Relaxed crystal structures

Sr2NiMoO6 (Fm-3m), relaxed in r2SCAN+U:
{"group": "Fm-3m", "cell": {"a": 7.878}, "sites": [["Sr", "8c", 0.25, 0.25, 0.25], ["Ni", "4a", 0, 0, 0], ["Mo", "4b", 0.5, 0.5, 0.5], ["O", "24e", 0.2579, 0, 0]]}

Na2NiMnO4 (P2/c), relaxed in r2SCAN+U:
{"group": "P2/c", "cell": {"a": 5.54, "b": 5.981, "c": 5.113, "beta": 108.22}, "sites": [["Mn", "2e", 0, 0.1276, 0.25], ["Ni", "2e", 0, 0.6227, 0.25], ["Na", "2f", 0.5, 0.3816, 0.25], ["Na", "2f", 0.5, 0.8734, 0.25], ["O", "4g", 0.1946, 0.1114, 0.9942], ["O", "4g", 0.2018, 0.6448, 0.9699]]}

Na2NiTcO4 (P2/c), relaxed in r2SCAN+U:
{"group": "P2/c", "cell": {"a": 5.585, "b": 6.133, "c": 5.283, "beta": 108.31}, "sites": [["Tc", "2e", 0, 0.128, 0.25], ["Ni", "2e", 0, 0.6191, 0.25], ["Na", "2f", 0.5, 0.3847, 0.25], ["Na", "2f", 0.5, 0.8702, 0.25], ["O", "4g", 0.2074, 0.1211, 0.9918], ["O", "4g", 0.2034, 0.6363, 0.9783]]}

Li2NiTcO4 (P2/c), relaxed in r2SCAN+U:
{"group": "P2/c", "cell": {"a": 5.131, "b": 6.004, "c": 5.053, "beta": 108.79}, "sites": [["Tc", "2e", 0, 0.1231, 0.25], ["Ni", "2e", 0, 0.6167, 0.25], ["Li", "2f", 0.5, 0.3865, 0.25], ["Li", "2f", 0.5, 0.8574, 0.25], ["O", "4g", 0.2376, 0.1242, 0.9957], ["O", "4g", 0.2332, 0.6374, 0.9861]]}

KNiRuO4 (P21/m), relaxed in r2SCAN+U:
{"group": "P2_1/m", "cell": {"a": 6.43, "b": 5.959, "c": 5.263, "beta": 104.52}, "sites": [["Ru", "2a", 0, 0, 0], ["Ni", "2e", 0.9929, 0.25, 0.4961], ["K", "2e", 0.4952, 0.25, 0.6743], ["O", "4f", 0.1573, 0.0021, 0.3676], ["O", "2e", 0.1676, 0.25, 0.9037], ["O", "2e", 0.1709, 0.75, 0.9064]]}

KNiRuO4 (P-1), relaxed in PBE+U:
{"group": "P-1", "cell": {"a": 6.556, "b": 6.104, "c": 5.259, "alpha": 89.93, "beta": 97.31, "gamma": 102.63}, "sites": [["Ru", "2i", 0.0018, 0.1342, 0.2489], ["Ni", "2i", -0.0065, 0.6213, 0.2505], ["K", "2i", 0.4971, 0.7497, 0.2954], ["O", "2i", 0.1626, 0.1502, 0.9481], ["O", "2i", 0.1625, 0.923, 0.4505], ["O", "2i", 0.1616, 0.6798, 0.9334], ["O", "2i", 0.1684, 0.3985, 0.431]]}
